Relaxed structures from a DFT study of a Si dangling bond (backed by three Si, a centre of the Pb family) near the interface of nitrided SiO2 on Si(110)

They can include metastable forms and reference structures, such as a clean host or a free molecule. Learned potentials proposed many of the starting structures, and made any amorphous part.

A periodic cell (H3N8O68Si155, charge -1), relaxed in r2SCAN:
234
Lattice="10.8886 0 0 0 11.5491 0 -0.726 -0.4287 31.4864" pbc="T T T"
Si 1.328 7.774 0.527
Si 2.544 5.648 0.678
Si 7.753 1.772 0.858
Si 7.97 5.515 0.933
Si 6.678 7.493 0.916
Si 2.815 9.533 0.873
Si 6.542 11.338 0.916
Si 7.965 9.453 1.02
Si 1.254 11.35 0.969
Si 2.359 1.89 1.066
Si 1.088 3.862 1.08
Si 6.509 3.701 1.153
Si 10.786 7.616 2.596
Si 9.326 1.779 2.69
Si 3.834 5.713 2.728
Si 9.356 5.715 2.812
Si 5.307 7.54 2.84
Si 3.796 1.773 2.939
Si 10.612 3.752 2.922
Si 3.964 9.476 2.887
Si 9.362 9.496 2.891
Si 5.225 11.427 2.863
Si 10.737 11.415 2.868
Si 5.109 3.739 2.971
Si 1.141 7.59 4.645
Si 7.983 1.807 4.667
Si 2.495 5.672 4.68
Si 7.983 5.683 4.745
Si 2.519 9.491 4.747
Si 1.153 3.728 4.785
Si 6.616 3.745 4.771
Si 6.617 7.578 4.781
Si 7.981 9.498 4.795
Si 1.157 11.42 4.813
Si 6.629 11.438 4.75
Si 2.497 1.794 4.863
Si 9.323 1.811 6.631
Si 3.875 5.658 6.62
Si 10.686 7.587 6.618
Si 3.902 1.809 6.736
Si 5.261 3.741 6.694
Si 10.688 3.735 6.697
Si 9.33 5.66 6.678
Si 5.239 7.581 6.681
Si 3.882 9.507 6.674
Si 9.32 9.503 6.721
Si 5.258 11.428 6.684
Si 10.675 11.426 6.712
Si 1.161 -0.114 8.623
Si 2.532 1.807 8.65
Si 7.967 1.807 8.574
Si 1.167 3.731 8.606
Si 6.611 3.738 8.612
Si 2.524 5.659 8.559
Si 7.974 5.663 8.61
Si 1.16 7.584 8.56
Si 6.599 7.579 8.608
Si 2.521 9.511 8.596
Si 7.962 9.502 8.641
Si 6.605 11.429 8.624
Si -0.196 -0.115 10.543
Si 9.33 1.807 10.507
Si -0.192 3.731 10.521
Si 5.243 3.737 10.523
Si 3.876 5.659 10.494
Si 9.337 5.661 10.538
Si -0.189 7.588 10.512
Si 5.235 7.586 10.522
Si 3.876 9.51 10.526
Si 5.245 -0.119 10.562
Si 3.888 1.807 10.574
Si 9.331 9.509 10.561
Si 7.967 1.8 12.432
Si 1.161 3.725 12.444
Si 6.612 3.725 12.428
Si 2.521 5.66 12.421
Si 6.605 7.594 12.437
Si 1.161 -0.114 12.47
Si 6.606 -0.113 12.497
Si 2.533 1.798 12.504
Si 7.96 5.667 12.46
Si 1.163 7.59 12.452
Si 2.531 9.519 12.46
Si 7.972 9.512 12.494
Si -0.269 3.71 14.306
Si 5.239 3.706 14.33
Si 3.925 5.655 14.312
Si -0.211 -0.103 14.381
Si 9.271 1.781 14.388
Si 9.314 5.662 14.394
Si -0.21 7.594 14.384
Si 5.259 7.607 14.359
Si 3.923 9.546 14.37
Si 9.334 9.526 14.426
Si 5.309 -0.112 14.486
Si 3.886 1.779 14.451
Si 2.479 5.618 16.143
Si 1.09 3.732 16.182
Si 6.617 3.667 16.209
Si 1.277 7.616 16.213
Si 6.691 7.637 16.232
Si 2.406 1.814 16.311
Si 7.909 5.641 16.304
Si 2.534 9.586 16.254
Si 1.053 -0.125 16.361
Si 8.035 1.803 16.412
Si 8.074 9.526 16.43
Si 6.646 -0.131 16.487
Si 3.922 5.644 17.946
Si 5.21 7.574 17.999
Si -0.238 3.67 18.09
Si 5.231 3.725 18.076
Si 9.445 5.672 18.065
Si -0.015 7.507 18.13
Si 3.743 1.794 18.234
Si 3.789 9.398 18.234
Si 5.091 -0.089 18.344
Si -0.342 0.043 18.315
Si 9.498 9.419 18.382
Si 9.124 1.898 18.493
O 0.912 3.95 19.288
O 6.308 4.056 19.317
O 3.202 5.832 19.42
O 5.916 7.475 19.483
O 2.757 8.915 19.451
O 0.719 0.256 19.575
O 9.056 5.941 19.682
N 0.648 7.093 19.748
O 8.623 9.038 19.748
O 5.607 0.391 19.892
N 3.15 1.44 19.898
Si 1.841 8.074 20.516
Si 1.642 1.059 20.613
Si 10.275 6.34 20.713
Si 4.601 1.298 20.835
Si 1.029 3.906 20.904
Si 5.989 4.056 20.908
Si 3.43 5.684 21.018
O 4.962 2.846 21.131
Si 5.9 7.145 21.057
O 0.89 2.342 21.299
N 5.171 5.559 21.341
Si 8.538 8.462 21.264
O 2.492 4.427 21.43
O 1.087 9.236 21.377
O 7.413 7.328 21.52
N -0.235 4.887 21.584
O 7.326 3.598 21.721
N 2.809 7.167 21.683
O 9.827 7.567 21.691
O 1.992 0.111 21.869
O 5.134 8.308 21.901
O 8.294 9.76 22.182
O 4.64 0.665 22.32
O 8.234 0.911 22.328
Si 1.693 10.224 22.492
Si 7.801 2.436 22.774
Si 3.784 8.129 22.771
Si 10.001 4.508 23.138
O 3.055 9.543 23.052
Si 8.031 11.03 23.119
O 9.174 3.104 23.357
O 8.981 5.664 23.637
Si 5.504 0.768 23.681
O 6.474 2.112 23.726
O 0.646 10.425 23.679
O 6.521 11.048 23.726
O 0.467 4.474 24.049
O 4.202 7.564 24.244
O 9.035 10.865 24.373
O 6.736 6.851 24.5
O 4.416 0.688 24.895
Si 8.149 6.167 24.931
Si -0.353 10.624 24.897
Si 5.316 6.979 25.265
Si 0.913 5.189 25.414
O 0.781 6.825 25.387
O 0.043 0.403 25.745
O 4.816 5.517 25.692
O 9.032 7.309 25.661
O 2.38 4.639 25.836
H 7.865 5.048 25.838
O -0.214 9.311 25.85
Si -0.379 7.726 26.136
Si 4.133 -0.07 26.294
O 4.951 10.108 26.287
O -0.247 4.762 26.468
Si 3.819 4.682 26.611
O 5.54 7.73 26.701
O 2.603 11.07 26.707
O 4.63 3.285 26.826
Si -0.445 0.799 27.232
O 8.956 0.159 27.385
Si 5.607 9.173 27.416
O 4.727 0.805 27.51
O -0.458 2.38 27.483
O 7.128 9.679 27.643
O -0.28 7.45 27.732
Si -0.197 3.93 27.833
Si 4.843 2.294 28.091
O 3.568 5.317 28.087
Si 1.885 10.735 28.137
O 0.602 0.146 28.293
Si 8.193 10.659 28.348
O 1.481 9.19 28.392
O 1.256 4.156 28.483
O 4.791 9.212 28.847
O 9.592 4.537 28.855
Si 0.687 7.875 28.95
O 6.206 2.291 28.967
O 9.334 9.723 29.006
O 3.638 2.699 29.072
Si 2.311 5.212 29.116
O 1.757 6.711 29.236
O 2.949 11.049 29.337
O 7.434 -0.012 29.474
O 8.606 2.379 29.787
Si 7.254 1.524 29.97
Si 3.988 9.998 30.035
Si 9.128 3.838 30.236
H 2.727 0.977 30.518
N -0.114 8.021 30.484
Si 9.667 9.34 30.536
Si 3.439 3.105 30.623
N 2.645 4.647 30.701
O 8.066 4.79 30.998
O 3.114 9.05 31.03
O 4.973 10.873 30.968
N 2.643 1.73 31.195
O -0.494 3.533 31.167
H 5.079 7.1 31.193
O 8.274 8.938 31.228
O -0.565 10.66 31.228
O 4.889 3.365 31.267

A periodic cell (H3N8O68Si155, net moment 1 μB), relaxed in r2SCAN:
234
Lattice="10.8886 0 0 0 11.5491 0 -0.726 -0.4287 31.4864" pbc="T T T"
Si 1.327 7.775 0.529
Si 2.542 5.648 0.678
Si 7.752 1.775 0.86
Si 7.964 5.518 0.931
Si 6.672 7.496 0.915
Si 2.812 9.535 0.874
Si 6.541 11.342 0.917
Si 7.96 9.454 1.019
Si 1.249 11.35 0.969
Si 2.352 1.891 1.065
Si 1.084 3.864 1.079
Si 6.506 3.703 1.153
Si 10.782 7.618 2.594
Si 9.323 1.781 2.69
Si 3.83 5.715 2.728
Si 9.351 5.718 2.81
Si 5.302 7.542 2.84
Si 3.791 1.775 2.938
Si 10.606 3.755 2.921
Si 3.961 9.478 2.888
Si 9.358 9.497 2.89
Si 5.22 11.43 2.863
Si 10.731 11.417 2.867
Si 5.104 3.74 2.969
Si 1.136 7.592 4.643
Si 7.977 1.809 4.664
Si 2.488 5.674 4.677
Si 7.976 5.684 4.742
Si 2.513 9.492 4.744
Si 6.624 11.44 4.748
Si 1.147 3.73 4.782
Si 6.611 3.746 4.768
Si 6.612 7.58 4.779
Si 7.974 9.5 4.793
Si 1.152 11.421 4.811
Si 2.489 1.796 4.86
Si 9.318 1.813 6.627
Si 3.869 5.659 6.615
Si 10.679 7.588 6.613
Si 3.896 1.811 6.732
Si 5.253 3.743 6.688
Si 10.681 3.737 6.692
Si 9.325 5.661 6.673
Si 5.232 7.583 6.677
Si 3.876 9.508 6.67
Si 9.314 9.504 6.717
Si 5.251 11.429 6.68
Si 10.668 11.427 6.708
Si 1.156 -0.113 8.618
Si 2.524 1.808 8.645
Si 7.958 1.808 8.566
Si 1.162 3.732 8.6
Si 6.604 3.74 8.605
Si 2.516 5.661 8.553
Si 7.966 5.664 8.604
Si 1.153 7.585 8.554
Si 6.592 7.58 8.603
Si 2.513 9.511 8.59
Si 7.954 9.503 8.636
Si 6.598 11.43 8.618
Si -0.203 -0.116 10.537
Si 9.326 1.807 10.494
Si -0.2 3.732 10.512
Si 5.234 3.739 10.515
Si 3.869 5.661 10.486
Si 9.329 5.662 10.532
Si -0.198 7.588 10.505
Si 5.228 7.587 10.515
Si 3.868 9.51 10.518
Si 5.236 -0.12 10.555
Si 3.881 1.807 10.568
Si 9.324 9.509 10.555
Si 7.953 1.8 12.41
Si 1.157 3.726 12.432
Si 6.604 3.728 12.419
Si 2.514 5.663 12.412
Si 1.154 7.59 12.444
Si 6.597 7.595 12.43
Si 1.155 -0.114 12.464
Si 6.598 -0.117 12.489
Si 2.526 1.798 12.499
Si 7.953 5.669 12.454
Si 2.522 9.516 12.451
Si 7.965 9.511 12.488
Si 9.282 1.782 14.346
Si -0.274 3.72 14.295
Si 5.225 3.712 14.315
Si 3.919 5.663 14.3
Si -0.218 -0.114 14.376
Si 3.878 1.78 14.446
Si 9.308 5.668 14.388
Si -0.208 7.593 14.382
Si 5.258 7.609 14.355
Si 3.911 9.542 14.36
Si 9.327 9.518 14.422
Si 5.293 -0.117 14.472
Si 1.114 3.741 16.147
Si 2.499 5.629 16.149
Si 6.583 3.699 16.206
Si 1.273 7.614 16.217
Si 6.681 7.635 16.236
Si 1.07 -0.129 16.341
Si 2.411 1.814 16.32
Si 7.945 1.795 16.302
Si 7.912 5.645 16.302
Si 2.545 9.573 16.261
Si 8.073 9.519 16.428
Si 6.614 -0.164 16.48
Si 3.925 5.644 17.968
Si 5.218 7.57 18.016
Si 5.225 3.719 18.092
Si -0.166 3.786 18.082
Si 9.424 5.713 18.084
Si 0.003 7.508 18.149
Si 3.739 1.79 18.244
Si 9.352 1.883 18.15
Si 3.791 9.39 18.249
Si -0.274 -0.064 18.334
Si 5.082 -0.093 18.351
Si 9.475 9.38 18.392
O 0.943 3.97 19.302
O 6.329 4.015 19.318
O 3.197 5.829 19.435
O 5.939 7.47 19.49
O 2.75 8.91 19.454
O 0.719 0.236 19.609
O 9.051 5.948 19.702
N 0.65 7.093 19.765
O 8.616 9.027 19.762
O 5.625 0.412 19.881
N 3.154 1.426 19.907
Si 1.847 8.074 20.538
Si 1.654 1.053 20.638
Si 10.276 6.343 20.735
Si 4.611 1.296 20.844
Si 1.039 3.914 20.928
Si 5.997 4.046 20.914
Si 3.438 5.683 21.035
O 4.954 2.849 21.132
Si 5.909 7.141 21.067
O 0.883 2.342 21.285
N 5.183 5.552 21.334
Si 8.539 8.46 21.289
O 1.098 9.242 21.387
O 2.502 4.423 21.45
O 7.42 7.32 21.537
N -0.237 4.882 21.59
O 7.337 3.574 21.711
N 2.817 7.165 21.695
O 9.835 7.573 21.707
O 1.998 0.116 21.895
O 5.137 8.304 21.899
O 8.293 9.767 22.184
O 4.658 0.656 22.319
O 8.236 0.91 22.33
Si 1.7 10.223 22.517
Si 7.804 2.431 22.793
Si 3.795 8.128 22.788
O 3.068 9.545 23.058
Si 8.037 11.031 23.134
Si 10.002 4.508 23.158
O 9.177 3.101 23.366
O 8.977 5.661 23.64
Si 5.505 0.763 23.696
O 6.474 2.111 23.733
O 0.651 10.421 23.694
O 6.527 11.048 23.737
O 0.476 4.479 24.049
O 4.214 7.562 24.251
O 9.044 10.865 24.378
O 6.741 6.847 24.508
O 4.409 0.68 24.896
Si 8.154 6.167 24.945
Si -0.346 10.624 24.917
Si 5.325 6.975 25.281
Si 0.92 5.19 25.423
O 0.788 6.826 25.39
O 4.82 5.514 25.697
O 9.041 7.311 25.661
O 0.045 0.408 25.753
O 2.386 4.637 25.837
H 7.877 5.044 25.848
O -0.21 9.311 25.862
Si -0.372 7.724 26.146
Si 4.128 -0.075 26.302
O 4.945 10.102 26.289
O -0.248 4.76 26.465
Si 3.823 4.679 26.619
O 5.548 7.73 26.711
O 2.597 11.071 26.71
O 4.633 3.282 26.829
Si -0.445 0.805 27.242
O 8.957 0.161 27.387
Si 5.608 9.176 27.424
O 4.729 0.803 27.51
O -0.459 2.386 27.488
O 7.127 9.686 27.641
O -0.273 7.442 27.739
Si -0.2 3.936 27.837
Si 4.842 2.29 28.096
O 3.57 5.318 28.092
Si 1.883 10.737 28.144
O 0.601 0.15 28.302
O 1.477 9.193 28.399
Si 8.194 10.661 28.352
O 1.254 4.168 28.483
O 9.587 4.543 28.854
O 4.792 9.214 28.853
O 6.203 2.287 28.973
Si 0.691 7.875 28.958
O 9.334 9.721 29.006
O 3.634 2.696 29.073
Si 2.313 5.216 29.121
O 1.766 6.718 29.247
O 2.951 11.052 29.338
O 7.439 -0.012 29.481
O 8.605 2.383 29.789
Si 7.256 1.525 29.974
Si 3.988 10.002 30.04
Si 9.123 3.845 30.235
H 2.728 0.974 30.524
N -0.116 8.02 30.489
Si 9.664 9.338 30.538
Si 3.437 3.103 30.625
N 2.643 4.645 30.705
O 8.06 4.795 30.998
O 3.113 9.054 31.034
O 4.972 10.879 30.971
N 2.643 1.728 31.199
O -0.499 3.543 31.168
H 5.07 7.103 31.194
O 8.271 8.937 31.23
O -0.57 10.659 31.231
O 4.888 3.362 31.268

A periodic cell (H3N8O68Si155, charge +1), relaxed in r2SCAN:
234
Lattice="10.8886 0 0 0 11.5491 0 -0.726 -0.4287 31.4864" pbc="T T T"
Si 1.326 7.774 0.528
Si 2.539 5.648 0.677
Si 7.75 1.777 0.862
Si 7.957 5.521 0.927
Si 6.665 7.497 0.913
Si 2.808 9.536 0.874
Si 6.54 11.344 0.916
Si 7.955 9.454 1.017
Si 1.244 11.35 0.967
Si 2.344 1.892 1.062
Si 1.08 3.867 1.078
Si 6.504 3.703 1.153
Si 10.777 7.619 2.593
Si 9.32 1.783 2.689
Si 3.828 5.718 2.727
Si 9.346 5.72 2.807
Si 5.297 7.545 2.839
Si 3.786 1.778 2.935
Si 10.601 3.757 2.92
Si 3.958 9.481 2.888
Si 9.354 9.498 2.889
Si 5.215 11.434 2.861
Si 10.726 11.418 2.866
Si 5.099 3.742 2.969
Si 1.132 7.595 4.639
Si 7.973 1.813 4.662
Si 2.484 5.678 4.674
Si 7.971 5.688 4.738
Si 2.508 9.496 4.741
Si 6.62 11.444 4.746
Si 1.145 3.734 4.778
Si 6.608 3.75 4.764
Si 6.609 7.584 4.777
Si 7.969 9.504 4.79
Si 1.149 11.425 4.807
Si 2.484 1.799 4.858
Si 9.316 1.817 6.623
Si 3.865 5.664 6.611
Si 10.674 7.593 6.609
Si 3.892 1.815 6.728
Si 5.248 3.747 6.683
Si 10.676 3.741 6.688
Si 9.321 5.666 6.668
Si 5.227 7.587 6.674
Si 3.873 9.513 6.665
Si 9.311 9.509 6.713
Si 5.246 11.433 6.676
Si 10.664 11.431 6.704
Si 2.511 5.667 8.548
Si 1.149 7.591 8.548
Si 1.153 -0.108 8.611
Si 6.595 -0.115 8.614
Si 2.519 1.813 8.64
Si 7.953 1.814 8.56
Si 1.159 3.739 8.593
Si 6.6 3.745 8.598
Si 7.961 5.669 8.598
Si 6.59 7.585 8.598
Si 2.509 9.516 8.585
Si 7.95 9.508 8.632
Si -0.207 -0.113 10.531
Si 5.232 -0.117 10.55
Si 9.327 1.811 10.483
Si -0.206 3.739 10.505
Si 5.227 3.744 10.505
Si 3.866 5.667 10.477
Si 9.323 5.67 10.525
Si -0.2 7.593 10.5
Si 5.226 7.591 10.511
Si 3.866 9.514 10.511
Si 3.878 1.812 10.561
Si 9.32 9.513 10.55
Si 7.938 1.805 12.392
Si 1.162 3.732 12.417
Si 6.596 3.738 12.407
Si 2.515 5.669 12.406
Si 7.947 5.675 12.449
Si 1.152 7.594 12.439
Si 6.588 7.604 12.429
Si 2.522 9.517 12.446
Si 1.157 -0.111 12.452
Si 6.592 -0.116 12.485
Si 2.525 1.8 12.495
Si 7.962 9.514 12.485
Si 9.297 1.786 14.304
Si -0.274 3.729 14.28
Si 5.224 3.715 14.308
Si 3.917 5.667 14.296
Si -0.222 -0.119 14.362
Si 3.878 1.785 14.44
Si 9.305 5.676 14.38
Si -0.205 7.594 14.379
Si 5.254 7.612 14.364
Si 9.324 9.515 14.418
Si 3.896 9.552 14.363
Si 5.288 -0.117 14.47
Si 1.131 3.748 16.116
Si 6.575 3.715 16.204
Si 2.511 5.643 16.158
Si 1.268 7.62 16.221
Si 6.678 7.634 16.245
Si 1.064 -0.101 16.324
Si 2.423 1.824 16.328
Si 7.909 1.783 16.251
Si 7.92 5.643 16.298
Si 2.539 9.576 16.276
Si 8.076 9.514 16.425
Si 6.601 -0.185 16.484
Si 9.529 1.863 17.883
Si 3.931 5.64 17.983
Si 5.221 7.568 18.028
Si 5.234 3.712 18.103
Si -0.131 3.826 18.083
Si 9.412 5.731 18.094
Si 0.02 7.502 18.166
Si 3.741 1.788 18.257
Si 3.786 9.389 18.259
Si -0.259 -0.112 18.368
Si 5.08 -0.095 18.362
Si 9.458 9.349 18.398
O 0.953 3.96 19.312
O 6.347 4 19.319
O 3.195 5.813 19.443
O 5.936 7.482 19.501
O 2.748 8.899 19.456
O 0.716 0.234 19.627
O 9.056 5.937 19.71
N 0.655 7.084 19.776
O 8.614 9.016 19.771
O 5.633 0.415 19.882
N 3.157 1.417 19.913
Si 1.853 8.066 20.555
Si 1.664 1.047 20.657
Si 10.279 6.336 20.752
Si 4.617 1.293 20.855
Si 1.044 3.909 20.948
Si 6.007 4.04 20.92
Si 3.444 5.675 21.046
O 4.951 2.851 21.121
Si 5.91 7.14 21.081
O 0.884 2.335 21.288
N 5.19 5.546 21.331
Si 8.539 8.457 21.307
O 1.102 9.239 21.393
O 2.508 4.414 21.459
O 7.424 7.312 21.54
N -0.237 4.873 21.595
O 7.343 3.558 21.712
N 2.824 7.157 21.703
O 9.839 7.571 21.713
O 2.012 0.104 21.901
O 5.138 8.3 21.912
O 8.294 9.768 22.186
O 4.664 0.656 22.325
O 8.241 0.905 22.337
Si 1.7 10.216 22.533
Si 7.807 2.423 22.809
Si 3.799 8.121 22.808
O 3.065 9.533 23.071
Si 8.038 11.027 23.149
Si 10.004 4.504 23.176
O 9.181 3.095 23.373
O 8.975 5.657 23.641
Si 5.505 0.758 23.711
O 6.475 2.107 23.741
O 0.639 10.429 23.692
O 6.526 11.043 23.741
O 0.484 4.481 24.049
O 4.217 7.549 24.262
O 9.043 10.855 24.39
O 6.745 6.846 24.512
O 4.405 0.674 24.901
Si -0.346 10.625 24.931
Si 8.158 6.169 24.953
Si 5.332 6.967 25.296
Si 0.929 5.189 25.43
O 0.796 6.825 25.389
O 4.831 5.504 25.704
O 9.051 7.317 25.653
O 0.044 0.411 25.758
O 2.394 4.634 25.836
H 7.882 5.048 25.859
O -0.196 9.309 25.865
Si -0.363 7.722 26.15
Si 4.124 -0.081 26.311
O 4.936 10.093 26.29
O -0.245 4.758 26.462
Si 3.829 4.672 26.626
O 5.553 7.726 26.72
O 2.592 11.072 26.716
O 4.634 3.274 26.831
Si -0.447 0.808 27.25
O 8.957 0.16 27.389
Si 5.607 9.175 27.429
O 4.733 0.796 27.515
O -0.462 2.389 27.49
O 7.124 9.693 27.639
O -0.269 7.436 27.74
Si -0.201 3.939 27.839
Si 4.842 2.285 28.101
O 3.573 5.315 28.095
Si 1.879 10.739 28.151
O 0.598 0.153 28.308
O 1.473 9.194 28.403
Si 8.193 10.661 28.355
O 1.254 4.173 28.482
O 9.586 4.548 28.853
O 4.792 9.214 28.858
O 6.202 2.284 28.979
Si 0.692 7.874 28.962
O 9.331 9.716 29.006
O 3.631 2.692 29.073
Si 2.314 5.218 29.123
O 1.77 6.72 29.252
O 2.949 11.052 29.343
O 7.442 -0.012 29.487
O 8.605 2.387 29.79
Si 7.259 1.525 29.976
Si 3.987 10.002 30.043
Si 9.119 3.85 30.234
H 2.72 0.971 30.524
N -0.119 8.018 30.491
Si 9.66 9.335 30.537
Si 3.432 3.1 30.624
N 2.641 4.643 30.707
O 8.053 4.799 30.995
O 3.112 9.055 31.039
O 4.969 10.881 30.973
N 2.634 1.727 31.198
O -0.505 3.553 31.171
H 5.058 7.105 31.197
O 8.269 8.933 31.232
O -0.576 10.657 31.232
O 4.882 3.357 31.271

A periodic cell (H3N8O68Si155, charge +1), relaxed in HSE06:
234
Lattice="10.8886 0 0 0 11.5491 0 -0.726 -0.4287 31.4864" pbc="T T T"
Si 1.331 7.777 0.549
Si 2.538 5.651 0.695
Si 7.739 1.771 0.877
Si 7.962 5.518 0.944
Si 6.677 7.496 0.94
Si 2.813 9.537 0.896
Si 6.54 11.332 0.939
Si 1.254 11.352 0.996
Si 2.35 1.897 1.074
Si 1.08 3.869 1.094
Si 7.965 9.451 1.05
Si 6.504 3.703 1.174
Si 10.784 7.619 2.608
Si 9.318 1.781 2.7
Si 3.831 5.718 2.741
Si 9.353 5.72 2.821
Si 3.792 1.78 2.946
Si 10.601 3.754 2.935
Si 5.302 7.543 2.857
Si 3.965 9.478 2.908
Si 9.365 9.498 2.915
Si 5.216 11.433 2.88
Si 10.729 11.422 2.886
Si 5.102 3.745 2.99
Si 7.975 1.812 4.672
Si 2.486 5.677 4.684
Si 7.977 5.687 4.749
Si 1.137 7.593 4.652
Si 1.148 3.732 4.789
Si 6.614 3.75 4.779
Si 6.614 7.582 4.792
Si 2.51 9.495 4.753
Si 7.972 9.503 4.806
Si 1.154 11.426 4.822
Si 6.625 11.443 4.758
Si 2.489 1.8 4.867
Si 9.319 1.817 6.628
Si 3.869 5.662 6.617
Si 10.677 7.592 6.616
Si 3.898 1.815 6.734
Si 5.252 3.748 6.692
Si 10.679 3.74 6.694
Si 9.326 5.665 6.676
Si 5.229 7.586 6.682
Si 3.877 9.512 6.673
Si 9.315 9.508 6.723
Si 5.248 11.433 6.683
Si 10.666 11.432 6.713
Si 2.513 5.666 8.549
Si 1.157 -0.108 8.615
Si 6.598 -0.115 8.617
Si 2.522 1.813 8.641
Si 7.955 1.813 8.561
Si 1.162 3.737 8.596
Si 6.604 3.745 8.603
Si 7.964 5.669 8.601
Si 1.153 7.59 8.551
Si 6.594 7.584 8.601
Si 2.511 9.516 8.587
Si 7.952 9.508 8.635
Si -0.205 -0.112 10.528
Si 5.233 -0.116 10.548
Si 9.329 1.811 10.48
Si -0.203 3.739 10.503
Si 5.229 3.745 10.505
Si 3.868 5.667 10.476
Si 9.327 5.67 10.524
Si -0.199 7.593 10.498
Si 5.227 7.591 10.509
Si 3.869 9.513 10.509
Si 9.324 9.513 10.549
Si 3.882 1.812 10.56
Si 1.161 -0.111 12.445
Si 7.938 1.806 12.381
Si 1.164 3.732 12.413
Si 6.6 3.739 12.403
Si 2.514 5.67 12.399
Si 7.949 5.677 12.442
Si 1.153 7.595 12.433
Si 6.591 7.603 12.422
Si 2.522 9.518 12.438
Si 6.594 -0.117 12.479
Si 2.526 1.802 12.488
Si 7.962 9.514 12.476
Si -0.222 -0.118 14.347
Si 9.3 1.786 14.289
Si -0.274 3.732 14.269
Si 5.224 3.719 14.298
Si 3.918 5.669 14.284
Si 5.253 7.614 14.35
Si 3.882 1.786 14.429
Si 9.306 5.677 14.37
Si -0.207 7.596 14.369
Si 9.324 9.517 14.405
Si 3.898 9.552 14.35
Si 5.288 -0.116 14.458
Si 1.135 3.746 16.101
Si 2.51 5.646 16.141
Si 7.893 1.783 16.217
Si 6.573 3.722 16.194
Si 1.267 7.621 16.206
Si 6.677 7.636 16.228
Si 1.069 -0.098 16.303
Si 2.428 1.825 16.309
Si 7.919 5.649 16.283
Si 2.537 9.578 16.256
Si 8.074 9.517 16.407
Si 6.595 -0.188 16.473
Si 9.56 1.864 17.8
Si 3.929 5.637 17.964
Si 5.213 7.568 18.005
Si 5.227 3.706 18.088
Si -0.127 3.845 18.063
Si 9.416 5.743 18.076
Si 3.737 1.783 18.245
Si 0.024 7.51 18.154
Si 3.78 9.387 18.237
Si -0.252 -0.11 18.344
Si 5.069 -0.099 18.35
Si 9.458 9.353 18.374
O 0.928 3.961 19.309
O 6.339 3.99 19.3
O 3.193 5.814 19.421
O 2.74 8.903 19.431
O 5.921 7.484 19.478
O 0.69 0.266 19.614
O 9.068 5.935 19.691
O 8.615 9.032 19.744
N 0.655 7.092 19.762
O 5.615 0.406 19.869
N 3.148 1.408 19.895
Si 1.859 8.072 20.537
Si 1.655 1.056 20.646
Si 10.28 6.346 20.736
Si 4.606 1.289 20.841
Si 1.037 3.921 20.943
Si 5.995 4.033 20.898
Si 3.444 5.681 21.021
O 4.936 2.85 21.091
Si 5.907 7.138 21.052
O 0.891 2.348 21.283
N 5.188 5.544 21.302
Si 8.531 8.467 21.276
O 2.501 4.431 21.441
O 1.11 9.238 21.381
O 7.422 7.319 21.5
N -0.238 4.89 21.595
O 7.324 3.547 21.693
N 2.834 7.165 21.679
O 9.829 7.584 21.685
O 1.993 0.106 21.885
O 5.145 8.293 21.892
O 8.279 9.779 22.151
O 4.664 0.669 22.317
O 8.241 0.913 22.322
Si 1.705 10.215 22.52
Si 7.801 2.427 22.794
Si 3.808 8.124 22.786
O 3.079 9.54 23.037
Si 8.041 11.032 23.123
Si 9.995 4.516 23.171
O 9.169 3.11 23.35
O 8.967 5.665 23.643
Si 5.509 0.761 23.701
O 6.477 2.107 23.731
O 0.666 10.414 23.696
O 6.534 11.051 23.721
O 0.466 4.484 24.055
O 4.225 7.568 24.244
O 9.059 10.848 24.348
O 6.737 6.836 24.53
O 4.418 0.667 24.897
Si -0.343 10.606 24.915
Si 8.147 6.152 24.962
Si 5.319 6.982 25.296
Si 0.913 5.169 25.445
O 0.78 6.801 25.42
O 4.788 5.534 25.706
O 9.039 7.282 25.685
O 0.039 0.385 25.756
O 2.378 4.614 25.846
H 7.871 5.013 25.845
O -0.217 9.284 25.839
Si -0.378 7.706 26.165
Si 4.138 -0.069 26.319
O 4.986 10.13 26.325
O -0.252 4.722 26.475
Si 3.809 4.688 26.637
O 5.537 7.745 26.715
O 2.617 11.046 26.721
O 4.648 3.315 26.855
Si -0.439 0.78 27.251
O 8.969 0.13 27.398
O 4.706 0.84 27.511
O -0.459 2.358 27.505
Si 5.617 9.176 27.453
O 7.138 9.663 27.686
O -0.282 7.455 27.758
Si -0.206 3.909 27.854
Si 4.842 2.315 28.115
O 3.539 5.332 28.1
Si 1.899 10.72 28.155
O 0.618 0.131 28.297
O 1.485 9.18 28.414
Si 8.2 10.652 28.38
O 1.243 4.155 28.502
O 9.579 4.522 28.862
O 4.792 9.203 28.874
O 6.199 2.287 28.993
Si 0.683 7.877 28.98
O 9.336 9.723 29.048
O 3.638 2.722 29.092
Si 2.295 5.209 29.139
O 1.736 6.704 29.273
O 2.96 11.039 29.351
O 7.444 -0.002 29.489
O 8.595 2.389 29.83
Si 7.25 1.526 29.992
Si 3.99 9.99 30.06
Si 9.116 3.851 30.255
H 2.716 0.98 30.529
N -0.112 8.025 30.517
Si 3.429 3.11 30.645
Si 9.668 9.339 30.575
N 2.633 4.648 30.724
O 8.056 4.807 31.013
O 4.978 10.854 30.995
O 3.108 9.056 31.059
N 2.632 1.732 31.206
O -0.51 3.562 31.193
H 5.077 7.112 31.22
O 4.872 3.363 31.303
O 8.282 8.934 31.271
O -0.566 10.656 31.267
